Relaxed structures: Im-3m Cr(100) on Cmcm ScSi(001)

7 cells of Cr(100) on 3 of ScSi(001), with [011] along [100]; the film is strained by +1.5% and −4.5% in the plane and +1.6% along its normal. The learned potential PET-MAD placed the film on the substrate, for up to three pairs of terminations. DFT then relaxed up to 6 Å on each side of the interface, with the rest of the substrate held and the rest of the film rigid, and the same atoms of each slab alone.

The interface (56 Cr, 21 Sc and 21 Si atoms), relaxed in r2SCAN+rVV10:
98
Lattice="3.986 0 0 -1.993 14.8274 0 0 0 38.4" pbc="T T F"
Si 1.994 0.595 7.361
Si 0 5.537 7.361
Si 1.994 10.479 7.361
Sc 1.992 3.578 7.485
Sc -0.001 8.52 7.485
Sc 1.992 13.462 7.485
Sc 0.001 1.357 9.238
Sc 1.994 6.299 9.238
Sc 0.001 11.242 9.238
Si 0 4.139 9.271
Si 1.994 9.082 9.271
Si 0 14.024 9.271
Si 1.993 0.769 11.103
Sc 1.993 3.53 11.102
Si 0 5.711 11.103
Sc 0 8.473 11.102
Si 1.993 10.654 11.103
Sc 1.993 13.415 11.102
Sc 0 1.376 12.917
Si 0 4.145 12.917
Sc 1.993 6.319 12.917
Si 1.993 9.088 12.917
Sc 0 11.261 12.917
Si 0 14.03 12.917
Sc 1.992 3.506 14.629
Si 0 5.794 14.666
Si 1.993 0.748 14.767
Sc 0.001 8.52 14.824
Si 1.994 10.66 14.947
Sc 1.994 13.432 14.864
Si -0.001 4.175 16.3
Sc 0 1.448 16.534
Sc 1.992 6.108 16.491
Si 1.995 8.987 16.721
Si 0.001 14.096 16.68
Sc 0.003 11.168 17.155
Sc 0.003 7.858 18.462
Sc 1.995 14.035 18.546
Sc 0.008 3.764 18.777
Si 1.997 9.906 18.996
Si 1.998 1.489 19.055
Si 1.999 5.757 19.29
Cr 0.005 9.964 20.525
Cr 1.997 12.022 20.502
Cr 0.005 1.462 20.571
Cr 1.998 7.898 20.622
Cr 0.005 14.186 20.597
Cr 1.999 3.615 20.668
Cr 0.006 5.777 20.733
Cr 1.998 1.485 22.034
Cr 1.998 9.977 22.039
Cr 0.005 12.076 22.032
Cr 1.998 14.184 21.997
Cr 0.005 3.599 22.077
Cr 1.998 5.747 22.082
Cr 0.005 7.872 22.052
Cr 0.005 1.482 23.533
Cr 0.005 9.968 23.534
Cr 1.998 12.08 23.528
Cr 0.005 14.194 23.535
Cr 1.999 3.605 23.564
Cr 0.005 5.73 23.574
Cr 1.999 7.851 23.556
Cr 1.999 1.482 25.021
Cr 0.006 3.602 25.035
Cr 1.998 5.726 25.038
Cr 0.006 7.85 25.031
Cr 1.998 9.966 25.025
Cr 0.005 12.079 25.026
Cr 1.998 14.193 25.017
Cr 0.006 1.487 26.507
Cr 1.999 3.605 26.507
Cr 0.006 5.724 26.507
Cr 1.999 7.842 26.507
Cr 0.006 9.96 26.507
Cr 1.999 12.078 26.507
Cr 0.006 14.196 26.507
Cr 1.999 1.487 28.007
Cr 0.006 3.605 28.007
Cr 1.999 5.724 28.007
Cr 0.006 7.842 28.007
Cr 1.999 9.96 28.007
Cr 0.006 12.078 28.007
Cr 1.999 14.196 28.007
Cr 0.006 1.487 29.506
Cr 1.999 3.605 29.506
Cr 0.006 5.724 29.506
Cr 1.999 7.842 29.506
Cr 0.006 9.96 29.506
Cr 1.999 12.078 29.506
Cr 0.006 14.196 29.506
Cr 1.999 1.487 31.006
Cr 0.006 3.605 31.006
Cr 1.999 5.724 31.006
Cr 0.006 7.842 31.006
Cr 1.999 9.96 31.006
Cr 0.006 12.078 31.006
Cr 1.999 14.196 31.006

The slab of Cmcm ScSi(001) alone (21 Sc and 21 Si atoms), relaxed in r2SCAN+rVV10:
42
Lattice="3.986 0 0 -1.993 14.8274 0 0 0 25.6" pbc="T T F"
Si 1.994 0.595 7.244
Si 0 5.537 7.244
Si 1.994 10.479 7.244
Sc 1.992 3.578 7.368
Sc -0.001 8.52 7.368
Sc 1.992 13.462 7.368
Sc 0.001 1.357 9.121
Sc 1.994 6.299 9.121
Sc 0.001 11.242 9.121
Si 0 4.139 9.154
Si 1.994 9.082 9.154
Si 0 14.024 9.154
Si 1.993 0.769 10.986
Sc 1.993 3.53 10.985
Si 0 5.711 10.986
Sc 0 8.473 10.985
Si 1.993 10.654 10.986
Sc 1.993 13.415 10.985
Sc 0 1.376 12.8
Si 0 4.145 12.8
Sc 1.993 6.319 12.8
Si 1.993 9.088 12.8
Sc 0 11.261 12.8
Si 0 14.03 12.8
Si 1.993 0.802 14.64
Si 0 5.744 14.64
Si 1.993 10.687 14.64
Sc 1.993 3.559 14.65
Sc 0 8.502 14.65
Sc 1.993 13.444 14.65
Sc 0 1.359 16.526
Si -0.001 4.165 16.504
Sc 1.993 6.301 16.526
Si 1.992 9.108 16.504
Sc 0 11.243 16.526
Si -0.001 14.05 16.504
Sc 1.992 3.585 18.283
Sc -0.001 8.528 18.283
Sc 1.992 13.47 18.283
Si 1.994 0.603 18.422
Si 0.001 5.545 18.422
Si 1.994 10.488 18.422

The strained slab of Im-3m Cr(100) alone (56 Cr atoms), relaxed in r2SCAN+rVV10:
56
Lattice="3.986 0 0 -1.993 14.8274 0 0 0 24" pbc="T T F"
Cr 0.006 1.463 6.766
Cr 1.999 3.581 6.766
Cr 0.006 5.699 6.766
Cr 1.999 7.818 6.766
Cr 0.006 9.936 6.766
Cr 1.999 12.054 6.766
Cr 0.006 14.172 6.766
Cr 1.999 1.463 8.258
Cr 0.006 3.581 8.258
Cr 1.999 5.699 8.258
Cr 0.006 7.818 8.258
Cr 1.999 9.936 8.258
Cr 0.006 12.054 8.258
Cr 1.999 14.172 8.258
Cr 0.006 1.463 9.764
Cr 1.999 3.581 9.764
Cr 0.006 5.699 9.764
Cr 1.999 7.818 9.764
Cr 0.006 9.936 9.764
Cr 1.999 12.054 9.764
Cr 0.006 14.172 9.764
Cr 1.999 1.463 11.256
Cr 0.006 3.581 11.256
Cr 1.999 5.699 11.256
Cr 0.006 7.818 11.256
Cr 1.999 9.936 11.256
Cr 0.006 12.054 11.256
Cr 1.999 14.172 11.256
Cr 0.006 1.463 12.75
Cr 1.999 3.581 12.75
Cr 0.006 5.699 12.75
Cr 1.999 7.818 12.75
Cr 0.006 9.936 12.75
Cr 1.999 12.054 12.75
Cr 0.006 14.172 12.75
Cr 1.999 1.463 14.249
Cr 0.006 3.581 14.249
Cr 1.999 5.699 14.249
Cr 0.006 7.818 14.249
Cr 1.999 9.936 14.249
Cr 0.006 12.054 14.249
Cr 1.999 14.172 14.249
Cr 0.006 1.463 15.749
Cr 1.999 3.581 15.749
Cr 0.006 5.699 15.749
Cr 1.999 7.818 15.749
Cr 0.006 9.936 15.749
Cr 1.999 12.054 15.749
Cr 0.006 14.172 15.749
Cr 1.999 1.463 17.248
Cr 0.006 3.581 17.248
Cr 1.999 5.699 17.248
Cr 0.006 7.818 17.248
Cr 1.999 9.936 17.248
Cr 0.006 12.054 17.248
Cr 1.999 14.172 17.248
